Relaxed crystal structures

CaDyScSe4 (P2/m), relaxed in r2SCAN+rVV10:
{"group": "P2/m", "cell": {"a": 6.914, "b": 4.007, "c": 7.121, "beta": 107.42}, "sites": [["Ca", "1a", 0, 0, 0], ["Dy", "1g", 0.5, 0, 0.5], ["Sc", "1f", 0, 0.5, 0.5], ["Se", "2m", 0.2278, 0, 0.7219], ["Se", "2n", 0.2509, 0.5, 0.2626]]}

LiDySe2 (R-3m), relaxed in r2SCAN+rVV10:
{"group": "R-3m", "cell": {"a": 4.039, "c": 19.335}, "sites": [["Li", "3a", 0, 0, 0], ["Dy", "3b", 0, 0, 0.5], ["Se", "6c", 0, 0, 0.2511]]}

LiDySe2 (R-3m), relaxed in r2SCAN:
{"group": "R-3m", "cell": {"a": 4.055, "c": 19.468}, "sites": [["Li", "3a", 0, 0, 0], ["Dy", "3b", 0, 0, 0.5], ["Se", "6c", 0, 0, 0.2504]]}

TlDySe2 (R-3m), relaxed in r2SCAN+rVV10:
{"group": "R-3m", "cell": {"a": 4.135, "c": 23.098}, "sites": [["Tl", "3a", 0, 0, 0], ["Dy", "3b", 0, 0, 0.5], ["Se", "6c", 0, 0, 0.2352]]}

Li2DyErSe4 (R-3m), relaxed in r2SCAN+rVV10:
{"group": "R-3m", "cell": {"a": 4.021, "c": 38.619}, "sites": [["Dy", "3a", 0, 0, 0], ["Er", "3b", 0, 0, 0.5], ["Li", "6c", 0, 0, 0.2498], ["Se", "6c", 0, 0, 0.3758], ["Se", "6c", 0, 0, 0.125]]}

Na2DyInSe4 (R-3m), relaxed in r2SCAN+rVV10:
{"group": "R-3m", "cell": {"a": 4.045, "c": 41.206}, "sites": [["Dy", "3a", 0, 0, 0], ["In", "3b", 0, 0, 0.5], ["Na", "6c", 0, 0, 0.2493], ["Se", "6c", 0, 0, 0.3728], ["Se", "6c", 0, 0, 0.1297]]}

Na2DyScSe4 (R-3m), relaxed in r2SCAN+rVV10:
{"group": "R-3m", "cell": {"a": 4.013, "c": 40.962}, "sites": [["Dy", "3a", 0, 0, 0], ["Sc", "3b", 0, 0, 0.5], ["Na", "6c", 0, 0, 0.2483], ["Se", "6c", 0, 0, 0.3733], ["Se", "6c", 0, 0, 0.1307]]}

Na2DyScSe4 (R-3m), relaxed in LDA:
{"group": "R-3m", "cell": {"a": 3.94, "c": 40.47}, "sites": [["Dy", "3a", 0, 0, 0], ["Sc", "3b", 0, 0, 0.5], ["Na", "6c", 0, 0, 0.2483], ["Se", "6c", 0, 0, 0.3733], ["Se", "6c", 0, 0, 0.1308]]}
